Relaxed point defects in MgLiSnNaSe4 (P21)

Each is one defect in a periodic cell, named by the atoms that it adds and removes. Nearby atoms may have rearranged, and its site needn't be the most stable one. Unless it was free, the lattice is the bulk crystal's, which may come from another functional.

One Se vacancy (Li6Mg6Na6Se23Sn6, charge +2), loosely relaxed in r2SCAN+rVV10:
47
Lattice="0.0234 -6.8317 7.0969 -9.0639 -6.8317 -0.0573 9.0405 -6.8317 -7.0396" pbc="T T T"
Sn -0.892 -12.872 -6.202
Se 1.526 -11.511 -6.17
Li 4.136 -11.853 -4.724
Mg -0.039 -9.957 -4.663
Se -0.263 -14.61 -4.5
Se 0.037 -17.83 -2.587
Se 4.123 -4.511 -2.62
Se 4.265 -10.939 -2.41
Se 0.121 -11.045 -2.342
Mg -0.138 -6.746 -2.209
Mg 0.214 -13.613 -2.125
Li 4.605 -13.448 -2.062
Li 4.58 -6.812 -1.782
Se 2.218 -7.602 -1.628
Sn 2.201 -3.419 -1.457
Sn 2.135 -17.099 -1.366
Na -2.553 -10.447 -1.363
Sn 2.226 -10.112 -1.256
Se -2.104 -14.167 -1.184
Na 6.659 -10.171 -1.166
Se -2.348 -7.548 -1.216
Se 2.342 -14.588 -1.032
Se 7.122 -13.982 -1.036
Se -6.823 -10.78 0.996
Se 2.217 -10.749 1.189
Na -6.71 -7.755 1.153
Na 2.497 -6.857 1.176
Sn -2.303 -6.804 1.193
Sn -2.202 -13.534 1.27
Se -2.338 -11.012 1.434
Se -2.451 -4.286 1.499
Se -2.236 -17.719 1.592
Na 2.681 -13.501 1.742
Mg -0.086 -3.502 2.017
Se -0.089 -7.649 2.143
Mg -0.064 -10.251 2.256
Li 4.414 -10.17 2.293
Se -4.18 -14.564 2.35
Se 0.002 -14.257 2.392
Li -4.589 -10.183 2.376
Se -4.271 -7.584 2.571
Mg 0.136 -6.799 4.527
Li -4.471 -13.651 4.681
Se -4.807 -11.146 4.721
Se -0.058 -10.983 4.76
Se -6.737 -14.553 5.404
Na -2.53 -10.015 5.968

One Se vacancy (Li6Mg6Na6Se23Sn6, charge +1, atomic moments summing to 0.6 μB), loosely relaxed in r2SCAN+rVV10:
47
Lattice="0.0234 -6.8317 7.0969 -9.0639 -6.8317 -0.0573 9.0405 -6.8317 -7.0396" pbc="T T T"
Sn -0.822 -12.967 -6.417
Se 1.922 -11.229 -5.968
Li 4.201 -11.722 -4.745
Mg -0.008 -10.016 -4.714
Se -0.395 -14.667 -4.496
Se 4.119 -4.472 -2.613
Se 0.102 -17.894 -2.415
Se 0.153 -11.074 -2.356
Se 4.315 -10.933 -2.367
Mg 0.176 -13.662 -2.2
Mg -0.145 -6.77 -2.231
Li 4.537 -13.477 -2.119
Li 4.566 -6.806 -1.83
Se 2.204 -7.612 -1.627
Na -2.512 -10.46 -1.409
Sn 2.188 -3.411 -1.429
Sn 2.245 -10.133 -1.268
Sn 2.235 -17.089 -1.232
Se -2.137 -14.176 -1.173
Se -2.358 -7.546 -1.228
Se 2.323 -14.542 -1.098
Se 6.862 -14.107 -1.144
Na 6.686 -10.201 -1.079
Se -6.813 -10.775 1.019
Se 2.249 -10.714 1.199
Na -6.83 -7.627 1.168
Na 2.455 -6.855 1.172
Sn -2.312 -6.805 1.187
Sn -2.235 -13.527 1.275
Se -2.321 -10.995 1.401
Se -2.36 -4.297 1.517
Se -2.184 -17.854 1.626
Na 2.628 -13.508 1.662
Mg -0.048 -10.253 2.242
Se -0.109 -7.656 2.162
Mg -0.027 -3.515 2.197
Li -4.573 -10.128 2.345
Li 4.51 -10.14 2.26
Se -4.229 -14.506 2.374
Se -0.042 -14.292 2.382
Se -4.34 -7.535 2.479
Mg -0.034 -6.87 4.591
Li -4.518 -13.613 4.723
Se -4.781 -11.111 4.668
Se -0.042 -11.012 4.736
Se -6.824 -14.549 5.399
Na -2.504 -10.086 5.979

One Li vacancy (Li5Mg6Na6Se24Sn6, charge -1), relaxed in r2SCAN+rVV10:
47
Lattice="0.0234 -6.8317 7.0969 -9.0639 -6.8317 -0.0573 9.0405 -6.8317 -7.0396" pbc="T T T"
Se 2.283 -10.612 -5.869
Sn 6.834 -6.733 -5.784
Se 0.007 -14.39 -4.836
Mg -0.004 -10.238 -4.817
Se 5.054 -7.995 -4.649
Se 4.069 -11.054 -2.661
Se 0.102 -17.881 -2.371
Li 4.54 -13.529 -2.387
Li 4.498 -6.942 -2.393
Se 4.175 -4.385 -2.416
Mg -0.054 -13.651 -2.343
Se -0.026 -11.052 -2.342
Mg -0.04 -6.812 -2.282
Se 2.235 -14.442 -1.548
Se 2.196 -7.714 -1.459
Na 6.495 -10.413 -1.357
Sn 2.197 -10.271 -1.28
Sn 2.218 -3.373 -1.253
Sn 2.216 -16.969 -1.241
Se -2.27 -14.326 -1.217
Se 6.817 -14.162 -1.174
Na -2.547 -10.235 -1.223
Se -2.26 -7.374 -1.165
Se -6.832 -10.858 1.141
Sn -2.236 -13.647 1.229
Se 2.251 -11.006 1.169
Na 2.491 -6.879 1.23
Na -6.432 -6.631 1.215
Na 2.611 -14.016 1.283
Sn -2.178 -6.761 1.316
Se -2.257 -17.859 1.419
Se -2.245 -11.122 1.476
Se -2.304 -4.279 1.724
Li -4.554 -10.29 2.327
Mg 0.046 -10.33 2.302
Li 4.492 -10.254 2.341
Se -0.015 -7.727 2.346
Mg 0.005 -3.346 2.284
Se -4.213 -14.584 2.422
Se -0.079 -14.455 2.352
Se -4.162 -7.81 2.399
Se -4.815 -11.117 4.694
Li -4.485 -13.614 4.751
Se 0.031 -11.029 4.814
Mg 0.034 -6.822 4.778
Se -6.773 -14.502 5.588
Na -2.563 -10.204 6.123

One Mg vacancy (Li6Mg5Na6Se24Sn6, charge -2), relaxed in r2SCAN+rVV10:
47
Lattice="0.0234 -6.8317 7.0969 -9.0639 -6.8317 -0.0573 9.0405 -6.8317 -7.0396" pbc="T T T"
Se 2.135 -10.616 -5.892
Sn 6.705 -6.711 -5.685
Se -0.175 -14.563 -4.776
Li 4.428 -10.365 -4.717
Se 4.738 -7.837 -4.667
Se 0.347 -11.074 -2.659
Mg 0.023 -13.591 -2.365
Mg -0.029 -6.898 -2.389
Se 4.184 -4.301 -2.423
Se 0.139 -17.89 -2.31
Li 4.608 -13.504 -2.314
Li 4.495 -6.866 -2.339
Se 4.474 -10.988 -2.22
Se 2.315 -14.498 -1.657
Na -2.239 -10.506 -1.573
Se 2.209 -7.701 -1.455
Sn 2.269 -10.268 -1.281
Sn 2.351 -17.019 -1.218
Se -2.225 -14.143 -1.228
Se -2.239 -7.546 -1.213
Sn 2.21 -3.384 -1.244
Se 6.792 -14.196 -1.082
Na 6.828 -10.203 -0.774
Se -6.836 -10.886 1.149
Na 2.328 -13.943 1.174
Se 2.231 -10.934 1.199
Na 2.385 -6.924 1.245
Sn -2.271 -6.841 1.223
Na -6.749 -6.614 1.243
Sn -2.218 -13.538 1.263
Se -2.266 -10.983 1.337
Se -2.245 -4.317 1.468
Se -2.165 -17.962 1.861
Se -0.204 -14.561 2.32
Se -4.26 -14.537 2.321
Mg 0.007 -10.315 2.284
Li 4.526 -10.274 2.285
Li -4.551 -10.183 2.269
Mg 0 -3.456 2.335
Se -4.323 -7.658 2.367
Se -0.144 -7.698 2.408
Se -4.764 -11.197 4.577
Li -4.49 -13.722 4.71
Se 0.061 -11.095 4.77
Mg -0.026 -6.801 4.856
Se -6.821 -14.509 5.599
Na -2.473 -10.22 5.883

One Mg vacancy (Li6Mg5Na6Se24Sn6, charge -1, atomic moments summing to 0.6 μB), relaxed in r2SCAN+rVV10:
47
Lattice="0.0234 -6.8317 7.0969 -9.0639 -6.8317 -0.0573 9.0405 -6.8317 -7.0396" pbc="T T T"
Se 2.168 -10.667 -5.869
Sn 6.743 -6.732 -5.69
Se -0.147 -14.56 -4.786
Li 4.505 -10.344 -4.682
Se 4.757 -7.801 -4.641
Se 0.394 -11.057 -2.747
Mg 0.052 -13.583 -2.389
Mg -0.042 -6.903 -2.389
Se 4.177 -4.313 -2.441
Se 0.088 -17.881 -2.302
Li 4.607 -13.508 -2.3
Li 4.5 -6.853 -2.298
Se 4.464 -10.98 -2.213
Se 2.312 -14.483 -1.599
Na -2.243 -10.512 -1.583
Se 2.209 -7.688 -1.464
Sn 2.259 -10.243 -1.276
Sn 2.206 -3.397 -1.255
Sn 2.279 -17.004 -1.243
Se -2.203 -14.096 -1.249
Se -2.244 -7.562 -1.211
Se 6.792 -14.177 -1.081
Na 6.805 -10.148 -0.77
Se -6.821 -10.875 1.148
Na 2.306 -13.954 1.237
Sn -2.205 -13.53 1.245
Se 2.191 -10.96 1.179
Na 2.39 -6.902 1.24
Sn -2.265 -6.834 1.22
Na -6.709 -6.701 1.204
Se -2.261 -10.987 1.354
Se -2.24 -4.306 1.443
Se -2.184 -17.951 1.868
Se -0.265 -14.686 2.339
Se -4.245 -14.541 2.305
Mg 0.001 -10.271 2.295
Li 4.45 -10.258 2.283
Li -4.555 -10.185 2.294
Mg 0.005 -3.465 2.32
Se -4.302 -7.662 2.389
Se -0.132 -7.668 2.4
Se -4.801 -11.214 4.633
Li -4.483 -13.75 4.719
Se 0.06 -11.11 4.754
Mg -0.021 -6.807 4.851
Se -6.816 -14.524 5.564
Na -2.463 -10.205 5.86

One interstitial Se atom (Li6Mg6Na6Se25Sn6, charge -2), relaxed in r2SCAN+rVV10:
49
Lattice="0.0234 -6.8317 7.0969 -9.0639 -6.8317 -0.0573 9.0405 -6.8317 -7.0396" pbc="T T T"
Se 2.192 -11.139 -6.004
Sn 6.99 -6.87 -6.005
Li 4.417 -10.283 -4.994
Mg 0.082 -10.448 -4.701
Se 5.069 -7.871 -4.68
Se -0.032 -14.237 -4.256
Li 4.085 -13.381 -2.643
Se 4.03 -10.817 -2.53
Se 4.231 -4.551 -2.464
Li 4.59 -7.066 -2.288
Mg -0.012 -6.927 -2.198
Se 0.002 -10.967 -2.137
Mg 0.067 -13.572 -1.889
Se 6.289 -13.354 -1.481
Sn 2.26 -3.435 -1.393
Sn 2.214 -17.069 -1.288
Na 6.648 -10.474 -1.322
Se 2.315 -14.522 -1.153
Se 2.234 -7.514 -1.153
Na -2.618 -10.412 -1.109
Sn 2.165 -10.037 -1.148
Se -2.209 -7.584 -1.09
Se -2.201 -14.364 -1.042
Se -0.51 -1.76 -0.166
Na -6.961 -7.28 0.823
Se -6.784 -10.804 1.055
Se 2.32 -10.831 1.26
Sn -2.34 -6.827 1.346
Se -2.118 -17.954 1.449
Sn -2.178 -13.779 1.407
Na 2.657 -13.67 1.533
Se -2.286 -4.348 1.535
Se -2.217 -11.229 1.595
Na 2.374 -6.844 1.715
Mg -0.004 -3.094 2.093
Se -4.476 -7.783 2.223
Li -4.57 -10.3 2.272
Mg 0.055 -10.345 2.323
Li 4.684 -10.311 2.394
Se 0.035 -14.626 2.453
Se -0.264 -7.79 2.5
Se -4.163 -14.639 2.597
Se -8.846 -11.105 4.483
Se 0.088 -11.205 4.729
Se -4.76 -11.126 4.655
Li -4.316 -13.606 4.892
Se -6.652 -14.623 5.019
Mg -0.214 -6.899 4.971
Na -2.619 -9.459 5.335

One interstitial Se atom (Li6Mg6Na6Se25Sn6, charge -1, atomic moments summing to 0.6 μB), relaxed in r2SCAN+rVV10:
49
Lattice="0.0234 -6.8317 7.0969 -9.0639 -6.8317 -0.0573 9.0405 -6.8317 -7.0396" pbc="T T T"
Se 2.202 -11.144 -5.961
Sn 6.953 -6.829 -5.782
Li 4.441 -10.356 -4.891
Mg 0.1 -10.385 -4.699
Se 5.034 -7.9 -4.557
Se -0.006 -14.298 -4.292
Li 4.045 -13.604 -2.72
Se 0.134 -17.87 -2.496
Se 4.218 -11.055 -2.395
Se 4.229 -4.481 -2.421
Se 0.115 -11.009 -2.166
Li 4.621 -6.964 -2.229
Mg 0.049 -6.93 -2.213
Mg 0.096 -13.606 -1.908
Se 6.224 -13.354 -1.394
Sn 2.228 -3.39 -1.414
Sn 2.218 -17.085 -1.251
Na 6.718 -10.351 -1.166
Se 2.318 -7.604 -1.247
Se 2.326 -14.548 -1.127
Na -2.53 -10.422 -1.141
Sn 2.278 -10.132 -1.136
Se -2.166 -7.583 -1.147
Se -2.194 -14.29 -1.043
Se -0.766 -1.613 -0.28
Na -6.923 -7.268 0.807
Se -6.902 -10.726 1.034
Se 2.33 -10.846 1.294
Sn -2.317 -6.838 1.279
Sn -2.179 -13.713 1.413
Se -2.314 -4.351 1.468
Se -2.146 -17.938 1.563
Na 2.67 -13.674 1.563
Se -2.234 -11.17 1.605
Na 2.379 -6.799 1.603
Se -4.44 -7.842 2.142
Mg -0.099 -3.146 2.119
Li -4.63 -10.345 2.209
Mg 0.055 -10.316 2.317
Se 0.031 -14.59 2.429
Li 4.628 -10.257 2.428
Se -0.253 -7.749 2.485
Se -4.183 -14.591 2.551
Se -4.849 -11.19 4.586
Se 0.072 -11.189 4.729
Li -4.316 -13.646 4.884
Mg -0.171 -6.784 4.909
Se -6.69 -14.577 5.035
Na -2.622 -9.614 5.107

One interstitial Li atom (Li7Mg6Na6Se24Sn6, charge +1), relaxed in r2SCAN+rVV10:
49
Lattice="0.0234 -6.8317 7.0969 -9.0639 -6.8317 -0.0573 9.0405 -6.8317 -7.0396" pbc="T T T"
Se 2.135 -11.052 -6.028
Sn 6.794 -6.816 -5.732
Li 4.333 -10.414 -4.9
Mg 0.085 -10.22 -4.791
Se -0.23 -14.685 -4.636
Se 4.8 -7.861 -4.632
Li 6.555 -9.272 -3.416
Se 4.189 -4.297 -2.467
Se -0.039 -17.833 -2.354
Se 0.277 -11.069 -2.368
Se 4.469 -10.944 -2.377
Mg 0.038 -13.647 -2.251
Li 4.539 -13.487 -2.292
Mg -0.052 -6.79 -2.304
Li 4.568 -6.773 -2.309
Se 2.261 -7.575 -1.538
Se 2.287 -14.501 -1.443
Na -2.395 -10.307 -1.439
Sn 2.213 -17.038 -1.328
Sn 2.368 -10.085 -1.282
Sn 2.2 -3.36 -1.333
Se -2.212 -14.312 -1.216
Se -2.271 -7.424 -1.196
Se 6.776 -14.137 -1.11
Na 6.65 -10.419 -0.632
Se -6.729 -10.82 1.072
Sn -2.2 -13.586 1.247
Se 2.311 -10.752 1.164
Na -6.674 -7.161 1.214
Na 2.522 -6.872 1.23
Na 2.489 -13.61 1.286
Se -2.184 -11.058 1.336
Sn -2.264 -6.781 1.252
Se -2.261 -4.223 1.414
Se -2.241 -18.03 1.956
Li -4.462 -10.209 2.219
Mg 0.047 -10.184 2.242
Mg 0.094 -3.625 2.201
Se -0.042 -14.465 2.33
Li 4.478 -10.17 2.349
Se -0.074 -7.57 2.333
Se -4.16 -14.546 2.411
Se -4.199 -7.714 2.487
Se -4.896 -11.188 4.516
Se 0.041 -11.024 4.702
Li -4.512 -13.662 4.766
Mg -0.017 -6.786 4.803
Se -6.821 -14.495 5.512
Na -2.543 -10.203 5.745

One interstitial Mg atom (Li6Mg7Na6Se24Sn6, charge +2), relaxed in r2SCAN+rVV10:
49
Lattice="0.0234 -6.8317 7.0969 -9.0639 -6.8317 -0.0573 9.0405 -6.8317 -7.0396" pbc="T T T"
Se 2.071 -11.124 -6.081
Sn 6.812 -6.827 -5.748
Li 4.255 -10.458 -4.959
Mg 0.1 -10.208 -4.792
Se -0.301 -14.786 -4.567
Se 4.833 -7.895 -4.592
Mg 6.607 -9.362 -3.346
Se 4.2 -4.24 -2.479
Se -0.157 -17.82 -2.368
Se 0.34 -11.039 -2.374
Se 4.553 -10.938 -2.378
Li 4.538 -13.509 -2.263
Mg -0.046 -6.762 -2.304
Li 4.595 -6.687 -2.299
Mg 0.062 -13.599 -2.234
Se 2.297 -7.531 -1.578
Na -2.376 -10.212 -1.483
Sn 2.153 -17.027 -1.351
Se 2.277 -14.492 -1.397
Sn 2.189 -3.326 -1.367
Sn 2.414 -10.027 -1.289
Se -2.199 -14.328 -1.249
Se -2.29 -7.328 -1.196
Se 6.753 -14.188 -1.1
Na 6.602 -10.419 -0.445
Se -6.684 -10.804 1.034
Se 2.353 -10.729 1.139
Na -6.688 -7.259 1.248
Na 2.562 -6.858 1.207
Sn -2.189 -13.58 1.251
Na 2.493 -13.588 1.336
Se -2.15 -11.056 1.266
Sn -2.276 -6.789 1.273
Se -2.267 -4.202 1.434
Se -2.225 -18.092 2.087
Li -4.421 -10.216 2.18
Mg 0.069 -10.167 2.212
Mg 0.147 -3.741 2.156
Se -0.039 -14.462 2.329
Li 4.49 -10.161 2.349
Se -0.056 -7.535 2.31
Se -4.14 -14.549 2.402
Se -4.189 -7.728 2.526
Se -4.999 -11.198 4.451
Se 0.035 -11.001 4.673
Li -4.556 -13.66 4.76
Mg -0.056 -6.802 4.795
Se -6.858 -14.462 5.532
Na -2.597 -10.279 5.7

One interstitial Mg atom (Li6Mg7Na6Se24Sn6, charge +1, atomic moments summing to 0.6 μB), relaxed in r2SCAN+rVV10:
49
Lattice="0.0234 -6.8317 7.0969 -9.0639 -6.8317 -0.0573 9.0405 -6.8317 -7.0396" pbc="T T T"
Se 2.143 -11.128 -5.957
Sn 6.82 -6.836 -5.742
Li 4.278 -10.53 -4.902
Mg 0.136 -10.272 -4.753
Se -0.262 -14.754 -4.586
Se 4.859 -7.915 -4.558
Mg 6.617 -9.431 -3.347
Se 8.616 -10.982 -2.364
Se 4.189 -4.233 -2.415
Li 4.596 -13.497 -2.291
Se 0.274 -11.017 -2.297
Se 4.581 -10.926 -2.303
Mg -0.03 -6.806 -2.342
Li 4.566 -6.688 -2.279
Mg 0.158 -13.602 -2.231
Se 2.293 -7.545 -1.538
Se 2.385 -14.38 -1.415
Na -2.394 -10.264 -1.418
Sn 2.153 -17.018 -1.348
Se -2.168 -14.233 -1.286
Sn 2.409 -10.058 -1.269
Se -2.272 -7.391 -1.251
Sn 2.159 -3.289 -1.342
Se 6.748 -14.28 -1.076
Na 6.597 -10.22 -0.388
Se -6.73 -10.759 1.067
Sn -2.17 -13.586 1.227
Se 2.35 -10.754 1.177
Na -6.685 -7.185 1.201
Sn -2.28 -6.775 1.207
Na 2.539 -6.814 1.235
Na 2.525 -13.634 1.299
Se -2.153 -11.063 1.326
Se -2.292 -4.191 1.297
Se -2.22 -18.093 2.066
Li -4.435 -10.23 2.236
Mg 0.071 -10.163 2.22
Mg 0.08 -3.717 2.182
Se -4.14 -14.597 2.317
Se -0.028 -14.503 2.298
Se -0.078 -7.539 2.285
Li 4.486 -10.215 2.392
Se -4.189 -7.713 2.47
Se -4.906 -11.221 4.471
Li -4.531 -13.667 4.688
Se 0.058 -11.042 4.66
Mg -0.15 -6.73 4.757
Se -6.903 -14.425 5.458
Na -2.561 -10.31 5.633

One interstitial Sn atom (Li6Mg6Na6Se24Sn7, charge +2), relaxed in r2SCAN+rVV10:
49
Lattice="0.0234 -6.8317 7.0969 -9.0639 -6.8317 -0.0573 9.0405 -6.8317 -7.0396" pbc="T T T"
Se 2.245 -10.743 -6.085
Sn 6.755 -6.731 -5.758
Mg 0.036 -10.286 -4.88
Li 4.542 -10.293 -4.897
Se -0.2 -14.468 -4.758
Se 4.761 -7.678 -4.466
Sn 2.587 -5.956 -3.699
Se 4.389 -11.04 -2.49
Se -0.108 -17.939 -2.379
Se 0.209 -11.022 -2.407
Mg 0.072 -13.605 -2.348
Li 4.63 -13.529 -2.287
Se 4.211 -4.286 -2.28
Mg -0.129 -7.002 -2.135
Se 2.336 -14.66 -1.975
Li 4.786 -6.94 -1.926
Sn 2.169 -17.162 -1.515
Sn 2.379 -10.209 -1.344
Se 2.267 -7.629 -1.282
Se 6.692 -14.347 -1.059
Na -2.288 -10.573 -1.081
Se -2.313 -7.684 -1.14
Sn 2.132 -3.275 -1.129
Se -2.038 -14.161 -1.048
Na 6.603 -10.162 -1.018
Na 2.475 -14.468 0.766
Se 2.283 -11.042 1.105
Se -6.861 -10.685 1.236
Na -6.617 -6.87 1.2
Sn -2.255 -6.804 1.246
Se -2.247 -4.267 1.163
Sn -2.161 -13.59 1.419
Se -2.291 -17.895 1.603
Na 2.516 -6.634 1.618
Se -2.227 -11.082 1.722
Mg 0.099 -10.203 2.253
Li 4.496 -10.214 2.317
Li -4.559 -10.126 2.271
Mg -0.136 -3.405 2.276
Se -4.166 -14.629 2.413
Se 0.01 -14.514 2.436
Se -0.078 -7.635 2.353
Se -4.215 -7.669 2.471
Se -4.986 -11.431 4.377
Se 0.188 -11.187 4.708
Li -4.473 -13.845 4.798
Mg -0.147 -6.864 4.827
Se -6.864 -14.472 5.486
Na -2.586 -10.389 5.482

One interstitial Sn atom (Li6Mg6Na6Se24Sn7, charge +1, atomic moments summing to 0.6 μB), relaxed in r2SCAN+rVV10:
49
Lattice="0.0234 -6.8317 7.0969 -9.0639 -6.8317 -0.0573 9.0405 -6.8317 -7.0396" pbc="T T T"
Se 2.242 -10.72 -6.09
Sn 6.76 -6.726 -5.778
Mg 0.017 -10.271 -4.87
Li 4.563 -10.245 -4.9
Se -0.174 -14.47 -4.776
Se 4.732 -7.618 -4.482
Sn 2.554 -5.994 -3.659
Se 4.4 -11.061 -2.571
Se 0.184 -11.036 -2.451
Se -0.088 -17.951 -2.402
Mg 0.057 -13.581 -2.369
Li 4.653 -13.52 -2.313
Se 4.22 -4.273 -2.274
Mg -0.079 -6.992 -2.091
Se 2.332 -14.643 -1.961
Li 4.727 -6.931 -1.882
Sn 2.172 -17.143 -1.514
Sn 2.405 -10.181 -1.284
Se -2.302 -7.68 -1.156
Se -2.054 -14.187 -1.068
Na -2.271 -10.589 -1.131
Na 6.582 -10.177 -1.107
Se 2.242 -7.514 -1.104
Sn 2.136 -3.296 -1.137
Na 2.453 -14.43 0.782
Se 2.299 -11.151 1.233
Se -6.851 -10.674 1.243
Na -6.614 -6.839 1.204
Sn -2.252 -6.82 1.235
Se -2.235 -4.278 1.154
Sn -2.169 -13.608 1.407
Se -2.282 -17.871 1.505
Se -2.216 -11.087 1.674
Na 2.489 -6.624 1.668
Mg 0.123 -10.258 2.277
Li 4.503 -10.251 2.332
Li -4.539 -10.151 2.261
Mg -0.128 -3.398 2.262
Se -4.184 -14.642 2.401
Se -4.222 -7.688 2.446
Se -0.092 -7.674 2.357
Se 0.006 -14.49 2.457
Se -4.975 -11.427 4.388
Li -4.475 -13.861 4.782
Se 0.142 -11.164 4.751
Mg -0.135 -6.88 4.814
Se -6.863 -14.477 5.506
Na -2.586 -10.388 5.483
Se -2.324 -7.54 5.95

Se in place of one Na atom (Li6Mg6Na5Se25Sn6, charge +1), loosely relaxed in r2SCAN+rVV10:
48
Lattice="0.0234 -6.8317 7.0969 -9.0639 -6.8317 -0.0573 9.0405 -6.8317 -7.0396" pbc="T T T"
Se 2.277 -10.961 -5.904
Sn 6.739 -6.828 -5.734
Se -0.07 -14.407 -4.853
Mg -0.071 -10.365 -4.752
Li 4.524 -10.276 -4.674
Se 4.757 -7.799 -4.607
Mg -0.056 -13.716 -2.352
Se 4.2 -11.209 -2.38
Mg -0.016 -6.888 -2.367
Se 4.203 -4.349 -2.419
Se 0.101 -17.851 -2.311
Se 0.057 -11.109 -2.301
Li 4.546 -6.846 -2.287
Li 4.419 -13.692 -2.211
Se 2.246 -7.682 -1.537
Sn 2.288 -16.996 -1.304
Se 2.177 -14.489 -1.348
Sn 2.221 -10.199 -1.281
Se -2.28 -14.268 -1.197
Na -2.492 -10.354 -1.214
Se -2.229 -7.454 -1.199
Sn 2.201 -3.509 -1.249
Se 6.729 -14.239 -1.129
Na 6.558 -10.307 -1.147
Se -5.879 -6.549 0.624
Se -6.875 -10.984 1.131
Se 2.257 -10.698 1.211
Na 2.47 -7.084 1.249
Sn -2.107 -6.709 1.2
Sn -2.223 -13.654 1.265
Na 2.483 -13.524 1.34
Se -2.307 -17.962 1.516
Se -2.26 -11.114 1.532
Se -2.227 -4.22 1.549
Li -4.65 -10.304 2.161
Se -4.335 -7.596 2.201
Se -0.04 -14.575 2.287
Mg 0.001 -10.261 2.299
Mg 0.049 -3.322 2.319
Li 4.518 -10.192 2.376
Se -4.171 -14.549 2.507
Se -0.128 -7.667 2.476
Se -4.749 -11.013 4.565
Se 0.059 -11.116 4.742
Li -4.441 -13.516 4.82
Mg -0.078 -6.767 4.913
Se -6.811 -14.595 5.431
Na -2.411 -10.261 5.929

Se in place of one Na atom (Li6Mg6Na5Se25Sn6, charge +3), relaxed in r2SCAN+rVV10:
48
Lattice="0.0234 -6.8317 7.0969 -9.0639 -6.8317 -0.0573 9.0405 -6.8317 -7.0396" pbc="T T T"
Se 2.184 -11.233 -5.998
Sn 6.692 -6.761 -5.835
Se -0.109 -14.449 -4.779
Mg -0.159 -10.307 -4.687
Li 4.504 -10.316 -4.685
Se 4.968 -7.833 -4.426
Se -4.779 -10.898 -2.453
Se 4.201 -11.272 -2.421
Mg 0.022 -6.843 -2.362
Se -0.053 -17.791 -2.343
Se 0.101 -11.105 -2.29
Li 4.389 -13.763 -2.244
Mg 0.066 -13.689 -2.174
Li 4.601 -6.598 -2.225
Se 2.319 -7.639 -1.626
Sn 2.217 -17.099 -1.449
Sn 2.276 -10.161 -1.326
Se -2.248 -14.072 -1.173
Na 6.43 -10.058 -1.227
Se -2.19 -7.506 -1.234
Sn 2.238 -3.538 -1.175
Se 2.239 -14.616 -1.134
Na -2.383 -10.424 -1.024
Se -6.666 -6.88 1.08
Sn -2.143 -6.674 1.121
Se -6.841 -10.971 1.194
Se 2.282 -10.681 1.161
Na 2.491 -7.129 1.182
Sn -2.189 -13.623 1.316
Se -2.298 -17.921 1.382
Se -2.289 -4.193 1.428
Na 2.609 -13.504 1.603
Se -2.237 -11.112 1.752
Li -4.61 -10.25 2.146
Se -4.41 -7.597 2.115
Mg -0.003 -3.431 2.25
Se 0.004 -14.561 2.302
Mg 0.063 -10.209 2.266
Li 4.524 -10.213 2.264
Se -4.159 -14.613 2.441
Se -0.165 -7.614 2.447
Se -4.826 -11.155 4.489
Li -4.373 -13.637 4.724
Se 0.141 -11.032 4.732
Mg -0.185 -6.69 4.857
Se -6.837 -14.406 5.791
Na -2.447 -10.36 5.764
Se -2.326 -7.516 5.893

Se in place of one Na atom (Li6Mg6Na5Se25Sn6, charge -1), loosely relaxed in r2SCAN+rVV10:
48
Lattice="0.0234 -6.8317 7.0969 -9.0639 -6.8317 -0.0573 9.0405 -6.8317 -7.0396" pbc="T T T"
Se 2.173 -11.126 -5.962
Sn 6.927 -6.776 -5.757
Se 0.099 -14.433 -4.837
Li 4.361 -10.352 -4.799
Mg 0.071 -10.245 -4.839
Se 4.991 -7.857 -4.612
Se 4.097 -4.399 -2.566
Li 3.893 -13.623 -2.488
Se 0.132 -17.826 -2.41
Se 0.031 -11.101 -2.377
Se 4.239 -11.131 -2.38
Mg 0.003 -13.734 -2.335
Li 4.587 -6.874 -2.321
Mg -0.116 -6.771 -2.336
Se 2.201 -7.68 -1.707
Na -2.586 -10.3 -1.364
Sn 2.187 -10.203 -1.363
Sn 2.152 -3.367 -1.38
Sn 2.215 -16.944 -1.158
Se -2.267 -14.326 -1.222
Se -2.32 -7.384 -1.204
Se 6.797 -14.043 -1.148
Na 6.658 -10.428 -1.126
Se 2.034 -14.418 -0.962
Se 2.044 -4.383 0.942
Se 2.194 -10.656 1.141
Na 2.561 -7.211 1.083
Sn -2.226 -13.599 1.215
Sn -2.061 -6.638 1.204
Se -2.391 -11.076 1.417
Se -2.254 -4.141 1.472
Se -2.233 -17.911 1.605
Na 2.582 -13.472 1.728
Mg -0.117 -10.181 2.172
Li -5.149 -10.045 2.199
Mg 0.097 -3.346 2.231
Se -0.086 -14.467 2.346
Li 4.516 -10.175 2.286
Se -5.833 -7.567 2.257
Se 0.036 -7.587 2.331
Se -4.161 -14.551 2.471
Se -3.546 -7.975 2.778
Se -0.017 -11.012 4.619
Se -4.856 -10.929 4.581
Li -4.61 -13.467 4.756
Mg 0.057 -6.775 4.823
Se -6.816 -14.526 5.651
Na -2.485 -10.078 5.835
